Relaxed structures: R-3m KPrO2(10-14) on R3m GeTe(11-20)

3 cells of KPrO2(10-14) on 3 of GeTe(11-20), with [20-2-1] along [1-100]; the film is strained by −1.7% and −3.5% in the plane and +2.4% along its normal. The learned potential PET-MAD placed the film on the substrate, for up to three pairs of terminations. DFT then relaxed up to 6 Å on each side of the interface, with the rest of the substrate held and the rest of the film rigid, and the same atoms of each slab alone.

The interface (33 Ge, 21 K, 42 O, 21 Pr and 33 Te atoms), relaxed in r2SCAN+rVV10:
150
Lattice="-4.0385 6.0019 0 -8.92 -6.0019 0 0 0 53.76" pbc="T T F"
Te -9.135 -3.241 6.658
Te -8.854 2.761 6.658
Te -4.534 2.761 6.658
Ge -8.939 0.068 6.928
Ge -4.619 0.068 6.928
Ge -0.3 0.068 6.928
Ge -6.84 -3.065 8.539
Ge -6.559 2.937 8.539
Ge -2.24 2.937 8.539
Te -11.156 -0.219 8.732
Te -6.836 -0.219 8.732
Te -2.517 -0.219 8.732
Te -9.098 -3.207 10.925
Te -4.778 -3.207 10.925
Te -4.497 2.795 10.925
Ge -8.726 0.078 11.004
Ge -4.406 0.078 11.004
Ge -0.087 0.078 11.004
Ge -6.639 -3.014 12.989
Te -11.106 -0.207 12.989
Te -6.787 -0.207 12.989
Te -2.467 -0.207 12.989
Ge -6.358 2.988 12.989
Ge -2.038 2.988 12.989
Te -9.087 -3.208 15.077
Te -4.768 -3.208 15.077
Ge -8.658 -0.013 15.077
Ge -4.338 -0.013 15.077
Ge -0.019 -0.013 15.077
Te -4.487 2.794 15.077
Ge -6.639 -3.014 17.165
Te -11.106 -0.207 17.165
Te -6.787 -0.207 17.165
Te -2.467 -0.207 17.165
Ge -6.358 2.988 17.165
Ge -2.038 2.988 17.165
Te -9.087 -3.208 19.253
Te -4.768 -3.208 19.253
Ge -8.658 -0.013 19.253
Ge -4.338 -0.013 19.253
Ge -0.019 -0.013 19.253
Te -4.487 2.794 19.253
Ge -6.639 -3.014 21.342
Te -11.106 -0.207 21.342
Te -6.787 -0.207 21.342
Te -2.467 -0.207 21.342
Ge -6.358 2.988 21.342
Ge -2.038 2.988 21.342
Ge -8.709 0.059 23.345
Ge -0.115 0.068 23.292
Te -9.108 -3.216 23.384
Te -4.778 -3.197 23.38
Ge -4.369 0.045 23.378
Te -4.478 2.769 23.424
Ge -6.909 -3.005 25.548
Te -11.153 -0.221 25.499
Te -6.928 -0.204 25.492
Te -2.397 -0.228 25.722
Ge -6.426 2.914 25.664
Ge -2.269 2.908 25.679
Ge -8.953 0.091 27.272
Ge -0.167 0.117 27.348
Te -4.88 -3.244 27.449
Te -9.089 -3.202 27.486
Te -4.486 2.79 27.58
Ge -4.269 -0.059 27.991
O -3.543 -0.206 29.636
K -6.501 0.601 30.317
K -9.313 -1.409 30.525
Pr -1.177 -0.51 30.613
K -3.201 2.528 30.63
Pr -7.339 -4.308 30.732
Pr -4.367 -2.453 30.736
O -9.648 -4.259 30.829
O -6.646 -2.079 30.807
O -11.871 -0.745 30.949
O -8.951 1.322 30.979
O -6.022 3.245 31.007
O -1.283 -0.538 32.987
O -7.206 -4.519 33.081
O -4.243 -2.476 33.086
Pr -5.896 3.146 33.34
K -9.825 -3.851 33.401
K -6.874 -1.825 33.414
Pr -11.844 -0.834 33.355
Pr -8.87 1.157 33.365
K -3.873 0.169 33.492
O -9.499 -1.124 33.634
O -6.5 0.851 33.639
O -3.53 2.848 33.621
O -11.807 -0.905 35.832
O -8.834 1.096 35.832
O -5.86 3.096 35.832
K -7.41 -4.215 36.06
K -4.437 -2.214 36.06
Pr -9.431 -1.216 36.059
K -1.464 -0.213 36.06
Pr -6.457 0.785 36.059
Pr -3.484 2.785 36.059
O -10.028 -3.525 36.29
O -7.055 -1.524 36.29
O -4.082 0.477 36.29
O -9.365 -1.324 38.507
O -6.392 0.677 38.507
O -3.419 2.678 38.507
Pr -9.962 -3.636 38.735
Pr -6.989 -1.635 38.735
K -11.98 -0.632 38.735
Pr -4.016 0.366 38.735
K -9.007 1.368 38.735
K -6.034 3.369 38.735
O -7.587 -3.944 38.965
O -4.613 -1.943 38.965
O -1.64 0.058 38.965
O -9.897 -3.743 41.183
O -6.924 -1.743 41.183
O -3.95 0.258 41.183
Pr -7.521 -4.054 41.41
Pr -4.547 -2.054 41.41
K -9.539 -1.051 41.411
Pr -1.574 -0.053 41.41
K -6.565 0.949 41.411
K -3.592 2.95 41.411
O -12.157 -0.361 41.641
O -9.184 1.64 41.641
O -6.21 3.64 41.641
O -7.438 -4.17 43.858
O -4.465 -2.17 43.858
O -1.491 -0.169 43.858
K -10.05 -3.491 44.113
K -7.077 -1.49 44.113
K -4.104 0.511 44.113
Pr -12.098 -0.46 44.158
Pr -9.125 1.54 44.158
Pr -6.152 3.541 44.158
O -9.707 -0.797 44.413
O -6.734 1.203 44.413
O -3.761 3.204 44.413
O -11.983 -0.622 46.556
O -9.01 1.378 46.556
O -6.037 3.379 46.556
Pr -9.578 -0.996 46.775
Pr -6.604 1.005 46.775
Pr -3.631 3.005 46.775
O -10.237 -3.219 46.859
O -7.264 -1.218 46.859
O -4.291 0.782 46.859
K -7.597 -3.919 47.019
K -4.624 -1.918 47.019
K -1.651 0.082 47.019

The strained slab of R-3m KPrO2(10-14) alone (21 K, 42 O and 21 Pr atoms), relaxed in r2SCAN+rVV10:
84
Lattice="-4.0385 6.0019 0 -8.92 -6.0019 0 0 0 30.24" pbc="T T F"
K -9.265 -1.429 6.904
K -6.292 0.572 6.904
K -3.318 2.572 6.904
O -9.604 -4.139 7.044
O -6.63 -2.138 7.044
O -3.657 -0.137 7.044
Pr -7.289 -4.369 7.2
Pr -4.316 -2.368 7.2
Pr -1.342 -0.368 7.2
O -11.891 -0.739 7.345
O -8.917 1.261 7.345
O -5.944 3.262 7.345
O -7.178 -4.533 9.502
O -4.205 -2.532 9.502
O -1.232 -0.532 9.502
Pr -11.791 -0.889 9.737
Pr -8.817 1.112 9.737
Pr -5.844 3.112 9.737
K -9.802 -3.843 9.78
K -6.828 -1.842 9.78
K -3.855 0.158 9.78
O -9.441 -1.17 10.008
O -6.468 0.83 10.008
O -3.495 2.831 10.008
O -11.751 -0.956 12.212
O -8.778 1.045 12.212
O -5.804 3.045 12.212
K -7.354 -4.266 12.44
K -4.381 -2.265 12.44
Pr -9.375 -1.267 12.44
K -1.408 -0.265 12.44
Pr -6.401 0.733 12.44
Pr -3.428 2.734 12.44
O -9.973 -3.576 12.67
O -6.999 -1.575 12.67
O -4.026 0.426 12.67
O -9.309 -1.375 14.888
O -6.336 0.626 14.888
O -3.363 2.626 14.888
Pr -9.906 -3.687 15.115
Pr -6.933 -1.686 15.115
K -11.925 -0.684 15.116
Pr -3.96 0.315 15.115
K -8.951 1.317 15.116
K -5.978 3.318 15.116
O -7.531 -3.995 15.346
O -4.558 -1.994 15.346
O -1.584 0.007 15.346
O -9.841 -3.795 17.564
O -6.868 -1.794 17.564
O -3.894 0.207 17.564
Pr -7.465 -4.106 17.791
Pr -4.492 -2.105 17.791
K -9.483 -1.102 17.792
Pr -1.518 -0.104 17.791
K -6.51 0.898 17.792
K -3.536 2.899 17.792
O -12.101 -0.412 18.022
O -9.128 1.588 18.022
O -6.154 3.589 18.022
O -7.382 -4.222 20.238
O -4.409 -2.221 20.238
O -1.436 -0.22 20.238
K -9.995 -3.542 20.494
K -7.021 -1.541 20.494
Pr -12.043 -0.512 20.539
K -4.048 0.46 20.494
Pr -9.069 1.489 20.539
Pr -6.096 3.49 20.539
O -9.652 -0.849 20.794
O -6.678 1.152 20.794
O -3.705 3.153 20.794
O -11.928 -0.674 22.937
O -8.954 1.327 22.937
O -5.981 3.328 22.937
O -10.182 -3.27 23.24
O -7.208 -1.269 23.24
Pr -9.522 -1.047 23.156
O -4.235 0.731 23.24
Pr -6.549 0.953 23.156
Pr -3.575 2.954 23.156
K -7.541 -3.97 23.4
K -4.568 -1.969 23.4
K -1.595 0.031 23.4
